Relaxed structures: Pm-3m YPd3(110) on Ia-3 La2O3(110)

4 cells of YPd3(110) on 1 of La2O3(110), with [1-1-2] along [1-1-1]; the film is strained by −1.8% and −1.8% in the plane and +1.9% along its normal. The learned potential PET-MAD placed the film on the substrate, for up to three pairs of terminations. DFT then relaxed up to 6 Å on each side of the interface, with the rest of the substrate held and the rest of the film rigid, and the same atoms of each slab alone.

The interface (40 La, 60 O, 48 Pd and 16 Y atoms), relaxed in r2SCAN+rVV10:
164
Lattice="9.8162 0 0 -3.2721 9.2548 0 0 0 44.8" pbc="T T F"
O 0.89 4.561 7.245
La 4.711 0.272 7.301
O 4.1 2.507 7.313
O 7.115 6.402 7.445
La 1.665 2.4 7.533
La 4.948 6.988 7.506
O 2.652 7.501 7.525
La -1.365 4.477 7.692
O -0.659 2.122 7.782
O 2.568 0.045 7.856
La 1.816 5.771 9.022
O 4.325 5.663 9.229
O 5.628 8.332 9.188
O 5.627 0.937 9.275
La -1.796 7.83 9.312
La 4.753 3.272 9.408
O 7.13 3.611 9.504
O -0.551 5.779 9.505
La 8.031 1.32 9.619
O 2.262 3.368 9.553
O -0.788 9.168 11.103
O 2.236 6.903 11.168
La 4.723 7.082 11.2
O -0.532 2.456 11.326
La 4.898 0.006 11.406
La -1.616 4.638 11.406
O 7.094 6.813 11.456
La 1.826 2.185 11.616
O 4.312 2.358 11.616
O 7.343 0.053 11.699
O 7.095 3.458 13.228
O 4.314 5.945 13.243
La -1.45 7.966 13.157
O -0.551 5.642 13.318
La 8.367 1.421 13.386
La 1.822 6.048 13.386
O 0.895 0.901 13.543
O 2.231 3.675 13.454
O 0.895 8.362 13.528
La 4.722 3.602 13.614
O 4.167 9.246 15.089
La 7.994 4.759 15.161
O -2.488 7.166 15.179
O 4.056 2.019 15.3
La 1.636 2.314 15.389
La 4.908 6.941 15.389
O -0.784 2.609 15.479
O 2.488 6.716 15.6
La 1.822 9.123 15.618
O 5.649 4.636 15.69
La 8.367 1.025 17.165
O 2.377 3.726 17.236
O 1.041 0.953 17.325
O -0.895 5.52 17.25
La 4.722 3.207 17.393
La -1.823 7.834 17.393
O 5.503 7.937 17.536
O 0.551 8.241 17.461
O 5.993 1.169 17.55
La 1.45 5.916 17.621
O 5.76 4.558 19.097
O 8.775 2.271 19.186
La 1.45 2.446 19.168
O 2.721 7.071 19.307
La 4.908 0 19.397
La -1.636 4.627 19.397
O 3.823 2.184 19.486
La 5.095 6.809 19.625
O -2.231 6.984 19.608
O 0.784 4.697 19.697
O 1.049 1.308 21.242
La 5.098 3.331 21.182
O 5.998 1.003 21.349
O 0.55 8.094 21.259
La 8.369 1.412 21.389
La 1.824 6.06 21.414
O 7.441 3.732 21.528
O 5.501 8.304 21.463
O 4.157 5.521 21.554
La -1.824 8.235 21.614
La 4.73 0.133 23.222
O 4.12 2.553 23.239
O 0.93 4.641 23.155
O 7.325 6.696 23.337
La 1.677 2.334 23.386
La 4.881 6.932 23.411
O 2.468 7.231 23.514
O 9.057 2.062 23.613
La -1.434 4.52 23.589
O 2.377 0.018 23.721
La 1.787 5.649 25.241
O 4.289 5.623 25.32
O 5.566 8.228 25.325
O 5.622 0.834 25.362
O 7.204 3.622 25.395
La -1.807 7.909 25.363
O 2.234 3.236 25.495
La 4.798 3.318 25.468
O -0.652 5.793 25.512
La 7.996 1.239 25.556
Y 4.912 6.968 27.145
Y -1.631 4.69 27.24
Y 4.991 0.105 27.378
Y 1.698 2.464 27.459
Pd 0.152 7.04 27.515
Pd 0.075 0.142 27.607
Pd 6.556 2.428 27.842
Pd 3.304 4.747 27.798
Pd 2.536 0.094 28.829
Pd -2.431 7.004 28.753
Pd 7.426 0.049 28.862
Pd 4.1 2.376 28.921
Pd -0.746 2.456 28.867
Pd 0.815 4.725 28.921
Pd 5.795 4.795 28.906
Pd 2.54 7.105 28.868
Pd -1.599 4.746 30.323
Pd 4.978 7.054 30.305
Y 0.075 0.093 30.438
Pd 4.969 0.11 30.354
Pd 1.686 2.416 30.383
Y 0.039 7.062 30.407
Y 6.609 2.418 30.531
Y 3.321 4.756 30.508
Pd 2.521 0.114 31.843
Pd 7.418 0.075 31.845
Pd -2.406 7.035 31.838
Pd -0.748 2.425 31.854
Pd 4.127 2.405 31.863
Pd 0.841 4.731 31.853
Pd 5.79 4.757 31.87
Pd 2.504 7.07 31.852
Pd 0.053 0.109 33.31
Pd 6.597 2.422 33.31
Pd 3.325 4.736 33.31
Pd 0.053 7.05 33.31
Y 4.961 0.108 33.353
Y 1.689 2.422 33.353
Y -1.583 4.735 33.353
Y 4.961 7.049 33.353
Pd 2.502 0.1 34.765
Pd 7.422 0.118 34.765
Pd -0.77 2.414 34.765
Pd 4.15 2.432 34.765
Pd 0.878 4.746 34.765
Pd 5.774 4.727 34.765
Pd 2.502 7.041 34.765
Pd -2.394 7.06 34.765
Pd 4.964 0.11 36.222
Pd 1.692 2.424 36.222
Pd -1.58 4.737 36.222
Pd 4.964 7.051 36.222
Y 0.055 0.108 36.278
Y 6.599 2.422 36.278
Y 3.327 4.736 36.278
Y 0.055 7.049 36.278
Pd 2.533 0.142 37.581
Pd 7.393 0.075 37.583
Pd 4.121 2.389 37.583
Pd -0.74 2.456 37.581
Pd 0.849 4.702 37.583
Pd 5.805 4.769 37.581
Pd -2.423 7.016 37.583
Pd 2.533 7.083 37.581

The strained slab of Pm-3m YPd3(110) alone (48 Pd and 16 Y atoms), relaxed in r2SCAN+rVV10:
64
Lattice="9.8162 0 0 -3.2721 9.2548 0 0 0 24" pbc="T T F"
Pd 0.043 0.104 7.027
Y 4.952 0.105 7.008
Y 1.679 2.419 7.008
Pd 6.586 2.417 7.027
Y -1.593 4.733 7.008
Pd 3.314 4.731 7.027
Pd 0.043 7.045 7.027
Y 4.951 7.046 7.007
Pd 2.497 0.105 8.328
Pd 7.405 0.104 8.33
Pd -0.775 2.419 8.328
Pd 4.132 2.417 8.331
Pd 0.861 4.731 8.331
Pd 5.769 4.732 8.328
Pd -2.412 7.045 8.329
Pd 2.498 7.046 8.329
Pd 4.951 0.104 9.821
Pd 1.679 2.418 9.821
Pd -1.594 4.732 9.821
Pd 4.951 7.045 9.821
Y 0.043 0.104 9.881
Y 6.587 2.418 9.881
Y 3.315 4.732 9.882
Y 0.043 7.045 9.881
Pd 2.499 0.107 11.302
Pd 7.403 0.101 11.302
Pd -0.773 2.421 11.302
Pd 4.13 2.414 11.302
Pd 0.858 4.728 11.302
Pd 5.771 4.734 11.302
Pd -2.414 7.042 11.302
Pd 2.499 7.048 11.302
Pd 0.042 0.104 12.752
Y 4.951 0.103 12.796
Y 1.679 2.417 12.796
Pd 6.587 2.418 12.752
Y -1.593 4.731 12.796
Pd 3.315 4.731 12.752
Pd 0.042 7.045 12.752
Y 4.951 7.044 12.796
Pd 2.491 0.095 14.208
Pd 7.411 0.114 14.207
Pd -0.781 2.409 14.208
Pd 4.139 2.427 14.207
Pd 0.867 4.741 14.207
Pd 5.763 4.723 14.208
Pd 2.491 7.036 14.208
Pd -2.405 7.055 14.207
Y 0.045 0.103 15.72
Pd 4.954 0.105 15.664
Pd 1.682 2.419 15.664
Y 6.589 2.417 15.72
Pd -1.591 4.733 15.664
Y 3.317 4.731 15.72
Y 0.045 7.045 15.72
Pd 4.954 7.046 15.664
Pd 2.522 0.137 17.023
Pd 7.383 0.07 17.025
Pd 4.111 2.384 17.025
Pd -0.75 2.451 17.023
Pd 0.839 4.697 17.025
Pd 5.794 4.765 17.023
Pd -2.433 7.011 17.025
Pd 2.522 7.078 17.023

The interface (40 La, 60 O, 48 Pd and 16 Y atoms), relaxed in r2SCAN+rVV10:
164
Lattice="9.8162 0 0 -3.2721 9.2548 0 0 0 44.8" pbc="T T F"
O 5.573 0.933 7.32
La 1.867 5.608 7.269
O 5.866 8.563 7.366
La 4.71 3.201 7.509
O 4.21 5.542 7.452
La -1.835 7.83 7.477
O -0.43 5.976 7.56
La 7.859 1.274 7.672
O 2.182 3.456 7.673
O 6.941 3.511 7.767
O -0.828 9.176 8.985
O 2.235 6.875 9.15
La 4.751 7.072 9.067
O -0.577 2.401 9.295
La -1.573 4.601 9.29
La 1.604 9.248 9.341
O 7.155 6.83 9.391
O 7.274 0.117 9.637
La 1.767 2.192 9.603
O 4.268 2.349 9.622
O 7.106 3.474 11.213
O 4.337 5.976 11.203
La -1.453 7.955 11.181
O -0.543 5.659 11.324
La 8.341 1.429 11.379
La 1.822 6.041 11.38
O 0.886 0.883 11.53
O 2.224 3.686 11.452
O 0.866 8.359 11.515
La 4.739 3.617 11.588
La 7.994 4.759 13.132
O -2.488 7.166 13.15
O 4.167 9.246 13.06
O 4.056 2.019 13.271
La 1.636 2.314 13.36
O -0.784 2.609 13.45
La 4.908 6.941 13.36
O 2.488 6.716 13.571
La 1.822 9.123 13.589
O 5.649 4.636 13.66
La 8.367 1.025 15.136
O 2.377 3.726 15.206
O -0.895 5.52 15.221
O 1.041 0.953 15.296
La 4.722 3.207 15.364
La -1.823 7.834 15.364
O 0.551 8.241 15.432
O 5.993 1.169 15.521
O 5.503 7.937 15.507
La 1.45 5.916 15.592
La 1.45 2.446 17.139
O 5.76 4.558 17.067
O 8.775 2.271 17.157
O 2.721 7.071 17.278
La 4.908 0 17.368
La -1.636 4.627 17.368
O 3.823 2.184 17.457
La 5.095 6.809 17.596
O -2.231 6.984 17.578
O 0.784 4.697 17.668
La 5.095 3.339 19.143
O 1.041 1.318 19.229
O 0.551 8.085 19.214
O 5.993 1.014 19.303
La 8.367 1.421 19.371
La 1.822 6.048 19.371
O 5.503 8.302 19.439
O 7.439 3.735 19.514
O 4.167 5.529 19.529
La -1.823 8.23 19.6
O 0.9 4.633 21.082
La 4.712 0.134 21.154
O 4.052 2.544 21.151
O 7.335 6.643 21.288
La 1.64 2.325 21.355
La 4.909 6.934 21.385
O 2.491 7.248 21.483
O 9.041 2.089 21.57
La -1.436 4.496 21.593
O 2.373 0.019 21.691
La 1.828 5.666 23.194
O 5.572 0.885 23.276
O 4.299 5.607 23.331
O 5.66 8.305 23.256
La 4.733 3.247 23.362
La -1.808 7.827 23.397
O 2.202 3.307 23.516
O 7.128 3.605 23.461
O -0.554 5.767 23.546
La 7.95 1.239 23.556
La 4.774 7.07 25.21
O -0.881 9.149 25.206
O -0.664 2.25 25.331
La -1.604 4.604 25.345
O 2.177 6.814 25.293
O 7.197 6.824 25.442
La 4.9 0.019 25.458
O 7.301 0.062 25.537
La 1.775 2.175 25.533
O 4.292 2.463 25.509
Y -1.671 8.055 27.128
Y 8.262 1.204 27.215
Y 1.752 5.96 27.316
Y 4.87 3.374 27.423
Pd 6.42 5.723 27.48
Pd 0.111 3.619 27.564
Pd 3.284 1.076 27.833
Pd 3.365 8.165 27.773
Pd 0.794 1.148 28.823
Pd 7.394 3.46 28.792
Pd -0.81 5.862 28.77
Pd 5.801 1.212 28.925
Pd 2.486 3.525 28.864
Pd 4.094 5.758 28.887
Pd 0.822 8.044 28.887
Pd 5.835 8.137 28.851
Pd 8.226 1.183 30.303
Pd 1.659 5.802 30.333
Pd -1.603 8.114 30.287
Y 0.018 3.505 30.411
Pd 4.931 3.48 30.356
Y 6.581 5.789 30.377
Y 3.283 1.171 30.511
Y 3.323 8.106 30.48
Pd 0.821 1.168 31.829
Pd 5.775 1.189 31.847
Pd 2.481 3.512 31.829
Pd 7.384 3.478 31.817
Pd -0.788 5.82 31.812
Pd 4.122 5.779 31.833
Pd 0.838 8.094 31.841
Pd 5.786 8.118 31.829
Pd 3.302 1.174 33.286
Y 8.21 1.173 33.33
Pd 0.03 3.488 33.286
Y 4.938 3.487 33.33
Y 1.666 5.801 33.33
Pd 6.574 5.802 33.286
Y -1.606 8.114 33.33
Pd 3.302 8.115 33.286
Pd 0.855 1.184 34.742
Pd 5.751 1.165 34.742
Pd 2.479 3.479 34.742
Pd 7.399 3.498 34.742
Pd -0.793 5.793 34.742
Pd 4.127 5.811 34.742
Pd 0.855 8.125 34.742
Pd 5.751 8.107 34.742
Pd 8.213 1.176 36.198
Pd 4.941 3.489 36.198
Pd 1.669 5.803 36.198
Pd -1.603 8.117 36.198
Y 3.304 1.174 36.254
Y 0.032 3.487 36.254
Y 6.576 5.801 36.254
Y 3.304 8.115 36.254
Pd 0.826 1.14 37.559
Pd 5.782 1.208 37.558
Pd 2.51 3.521 37.558
Pd 7.37 3.454 37.559
Pd -0.763 5.835 37.558
Pd 4.098 5.768 37.559
Pd 0.826 8.081 37.559
Pd 5.782 8.149 37.558

The interface (40 La, 60 O, 48 Pd and 16 Y atoms), relaxed in r2SCAN+rVV10:
164
Lattice="9.8162 0 0 -3.2721 9.2548 0 0 0 44.8" pbc="T T F"
O 0.89 4.561 7.294
La 4.711 0.272 7.351
O 4.1 2.507 7.363
O 7.115 6.402 7.495
La 1.665 2.4 7.582
La 4.948 6.988 7.555
O 2.652 7.501 7.574
La -1.365 4.477 7.741
O -0.659 2.122 7.832
O 2.568 0.045 7.906
La 1.816 5.771 9.071
O 5.628 8.332 9.238
O 5.627 0.937 9.324
O 4.325 5.663 9.278
La -1.796 7.83 9.361
La 4.753 3.272 9.458
O 2.262 3.368 9.602
O 7.13 3.611 9.553
O -0.551 5.779 9.555
La 8.031 1.32 9.668
O 2.236 6.903 11.217
La 4.723 7.082 11.25
O -0.788 9.168 11.152
O -0.532 2.456 11.375
La 4.898 0.006 11.455
La -1.616 4.638 11.455
O 7.094 6.813 11.505
O 7.343 0.053 11.748
La 1.826 2.185 11.666
O 4.312 2.358 11.665
La -1.45 7.966 13.207
O 7.095 3.458 13.277
O 4.314 5.945 13.292
La 8.367 1.421 13.435
O -0.551 5.642 13.367
La 1.822 6.048 13.435
O 2.231 3.675 13.503
O 0.895 0.901 13.592
O 0.895 8.362 13.578
La 4.722 3.602 13.663
O 4.167 9.246 15.139
La 7.994 4.759 15.21
O -2.488 7.166 15.228
O 4.056 2.019 15.349
La 1.636 2.314 15.439
La 4.908 6.941 15.439
O -0.784 2.609 15.528
O 2.488 6.716 15.649
O 5.649 4.636 15.739
La 1.822 9.123 15.667
La 8.367 1.025 17.214
O 2.377 3.726 17.285
O -0.895 5.52 17.3
O 1.041 0.953 17.375
La 4.722 3.207 17.442
La -1.823 7.834 17.442
O 0.551 8.241 17.51
O 5.993 1.169 17.6
O 5.503 7.937 17.585
La 1.45 5.916 17.671
O 5.76 4.558 19.146
O 8.775 2.271 19.235
La 1.45 2.446 19.218
La 4.908 0 19.446
La -1.636 4.627 19.446
O 2.721 7.071 19.357
O 3.823 2.184 19.536
O 0.784 4.697 19.746
La 5.095 6.809 19.674
O -2.231 6.984 19.657
La 5.105 3.338 21.223
O 1.041 1.307 21.289
O 0.551 8.085 21.299
O 5.998 1 21.387
La 8.36 1.413 21.429
La 1.835 6.05 21.447
O 5.501 8.299 21.518
O 7.449 3.753 21.593
O 4.174 5.52 21.606
La -1.832 8.232 21.655
La 4.738 0.104 23.249
O 4.074 2.517 23.231
O 0.926 4.645 23.186
La 1.64 2.324 23.441
O 7.34 6.707 23.396
La 4.899 6.915 23.51
O 2.494 7.226 23.534
O 9.043 2.088 23.634
La -1.452 4.528 23.706
O 2.379 0.017 23.763
La 1.81 5.663 25.214
O 5.711 8.391 25.218
O 5.759 0.905 25.254
O 4.252 5.473 25.268
La 4.709 3.169 25.415
O 7.079 3.525 25.354
O -0.532 5.966 25.419
La -1.803 7.917 25.372
La 8.029 1.263 25.544
O 2.239 3.323 25.46
Pd 4.036 5.631 27.438
Pd 5.647 8.086 27.429
Pd 5.61 1.01 27.457
Pd 0.716 1.058 27.5
Pd 2.339 3.353 27.535
Pd 7.209 3.404 27.503
Pd -0.806 5.74 27.513
Pd 0.734 7.977 27.49
Y -0.107 3.393 28.849
Y 6.457 5.715 28.805
Pd -1.733 8.01 28.842
Y 3.206 7.978 28.819
Y 3.178 1.036 28.864
Pd 8.077 1.089 28.861
Pd 4.804 3.343 28.885
Pd 1.595 5.686 28.869
Pd 5.636 1.034 30.276
Pd 0.721 1.061 30.334
Pd 2.351 3.357 30.305
Pd 7.269 3.386 30.285
Pd -0.92 5.687 30.291
Pd 4.016 5.683 30.27
Pd 0.731 7.99 30.327
Pd 5.637 8.002 30.27
Pd 3.187 1.056 31.771
Y 8.086 1.058 31.772
Pd -0.098 3.38 31.769
Y 4.823 3.369 31.768
Y 1.552 5.687 31.767
Pd 6.45 5.689 31.756
Y -1.731 7.996 31.769
Pd 3.196 7.995 31.757
Pd 0.729 1.058 33.224
Pd 5.64 1.062 33.224
Pd 2.368 3.376 33.224
Pd 7.273 3.372 33.224
Pd -0.904 5.689 33.224
Pd 4.001 5.686 33.224
Pd 0.729 8 33.224
Pd 5.64 8.003 33.224
Y 3.185 1.06 34.668
Pd 8.093 1.06 34.726
Y -0.088 3.374 34.668
Pd 4.821 3.374 34.726
Pd 1.549 5.687 34.726
Y 6.457 5.688 34.668
Pd -1.723 8.001 34.726
Y 3.184 8.002 34.668
Pd 0.723 1.048 36.198
Pd 5.646 1.071 36.204
Pd 2.374 3.385 36.204
Pd 7.267 3.362 36.198
Pd -0.898 5.698 36.204
Pd 3.995 5.676 36.198
Pd 0.723 7.99 36.198
Pd 5.646 8.012 36.204
Pd 3.184 1.06 37.502
Pd -0.088 3.373 37.502
Pd 6.456 5.687 37.502
Pd 3.184 8.001 37.502
Y 8.095 1.064 37.569
Y 4.823 3.378 37.569
Y 1.551 5.692 37.569
Y -1.721 8.005 37.569

The strained slab of Pm-3m YPd3(110) alone (48 Pd and 16 Y atoms), relaxed in r2SCAN+rVV10:
64
Lattice="9.8162 0 0 -3.2721 9.2548 0 0 0 24" pbc="T T F"
Pd 0.711 1.029 6.974
Pd 5.656 1.081 6.974
Pd 7.256 3.343 6.974
Pd 2.384 3.395 6.974
Pd -0.888 5.708 6.974
Pd 3.984 5.657 6.974
Pd 0.712 7.97 6.974
Pd 5.656 8.022 6.974
Y 3.184 1.055 8.269
Pd 8.092 1.055 8.312
Y -0.088 3.369 8.269
Pd 4.82 3.369 8.312
Pd 1.548 5.683 8.312
Y 6.456 5.683 8.268
Pd -1.724 7.996 8.312
Y 3.184 7.996 8.269
Pd 0.731 1.058 9.781
Pd 5.636 1.053 9.781
Pd 2.364 3.366 9.781
Pd 7.275 3.372 9.781
Pd -0.908 5.68 9.781
Pd 4.004 5.685 9.781
Pd 0.731 7.999 9.781
Pd 5.636 7.994 9.781
Pd 3.184 1.055 11.234
Y 8.092 1.055 11.215
Pd -0.089 3.369 11.234
Y 4.82 3.369 11.215
Y 1.547 5.682 11.215
Pd 6.456 5.683 11.234
Y -1.725 7.996 11.215
Pd 3.184 7.996 11.234
Pd 0.728 1.053 12.683
Pd 5.639 1.057 12.683
Pd 2.367 3.37 12.683
Pd 7.272 3.367 12.683
Pd -0.905 5.684 12.683
Pd 4 5.681 12.683
Pd 0.728 7.994 12.683
Pd 5.639 7.998 12.683
Y 3.183 1.055 14.127
Y -0.089 3.369 14.127
Y 6.455 5.683 14.127
Y 3.183 7.996 14.127
Pd 8.092 1.055 14.185
Pd 4.82 3.368 14.185
Pd 1.548 5.682 14.185
Pd -1.724 7.996 14.185
Pd 0.722 1.043 15.657
Pd 5.645 1.066 15.663
Pd 2.373 3.379 15.663
Pd 7.266 3.357 15.657
Pd -0.899 5.693 15.663
Pd 3.994 5.671 15.657
Pd 0.722 7.984 15.657
Pd 5.645 8.007 15.663
Pd 3.183 1.054 16.961
Y 8.094 1.059 17.028
Pd -0.089 3.368 16.961
Y 4.822 3.373 17.028
Y 1.549 5.686 17.028
Pd 6.455 5.682 16.961
Y -1.723 8 17.028
Pd 3.183 7.995 16.961
